Relaxed surfaces of Ga2S3 (R-3m)

Miller indices refer to the conventional cell with roughly a = 3.5 Å, c = 26.1 Å. A slab's termination, or an adsorbate's site, needn't be the most stable one. Unless it was free, the lattice is the bulk crystal's, which may come from another functional.

A (0001) slab with C added as an adsorbate (1 C, 6 Ga and 9 S atoms), relaxed in RPBE with the first 9 atoms held:
16
Lattice="0 6.1086 0 -5.2902 3.0543 0 0 0 19.6686" pbc="T T F"
S 0 0 5.669
S -1.763 3.054 5.669
S -3.527 6.109 5.669
Ga -1.763 1.018 6.849
Ga -3.527 4.072 6.849
Ga 0 4.072 6.849
S -3.527 2.036 8.584
S 0 2.036 8.584
S -1.763 5.09 8.584
Ga -1.955 2.944 10.139
Ga -5.289 3.277 10.142
Ga -3.334 5.998 10.142
S -1.762 1.02 11.576
S -3.525 4.073 11.576
S -5.272 5.948 15.692
C -5.276 7.497 15.665

A (0001) slab with H added as an adsorbate (6 Ga, 1 H and 9 S atoms, net moment 0.7 μB), relaxed in RPBE with the first 9 atoms held:
16
Lattice="0 6.1086 0 -5.2902 3.0543 0 0 0 19.6686" pbc="T T F"
S 0 0 5.669
S -1.763 3.054 5.669
S -3.527 6.109 5.669
Ga -1.763 1.018 6.849
Ga -3.527 4.072 6.849
Ga 0 4.072 6.849
S -3.527 2.036 8.584
S 0 2.036 8.584
S -1.763 5.09 8.584
Ga -1.579 2.956 10.216
Ga -0.185 6.006 10.214
Ga -3.523 6.322 10.22
S -3.52 4.08 11.296
S -1.759 1.026 11.567
S -5.286 7.133 11.567
H -3.492 4.099 12.654

A (0001) slab with H added as an adsorbate (6 Ga, 1 H and 9 S atoms), relaxed in RPBE with the first 9 atoms held:
16
Lattice="0 6.1086 0 -5.2902 3.0543 0 0 0 19.6686" pbc="T T F"
S 0 0 5.669
S -1.763 3.054 5.669
S -3.527 6.109 5.669
Ga -1.763 1.018 6.849
Ga -3.527 4.072 6.849
Ga 0 4.072 6.849
S -3.527 2.036 8.584
S 0 2.036 8.584
S -1.763 5.09 8.584
Ga -1.739 2.815 10.17
Ga -3.724 6.252 10.169
Ga -0.387 5.886 10.388
S -3.726 3.959 11.292
S -0.196 3.921 11.605
S -1.997 7.032 11.604
H -3.789 3.916 12.649

A (0001) slab (6 Ga and 9 S atoms), relaxed in RPBE with the first 9 atoms held:
15
Lattice="0 6.1086 0 -5.2902 3.0543 0 0 0 19.6686" pbc="T T F"
S 0 0 5.669
S -1.763 3.054 5.669
S -3.527 6.109 5.669
Ga -1.763 1.018 6.849
Ga -3.527 4.072 6.849
Ga 0 4.072 6.849
S -3.527 2.036 8.584
S 0 2.036 8.584
S -1.763 5.09 8.584
Ga -3.499 2.051 10.797
Ga -5.264 5.107 10.797
Ga -1.738 5.105 10.796
S -5.265 3.069 11.92
S -1.738 3.069 11.924
S -3.501 6.123 11.924
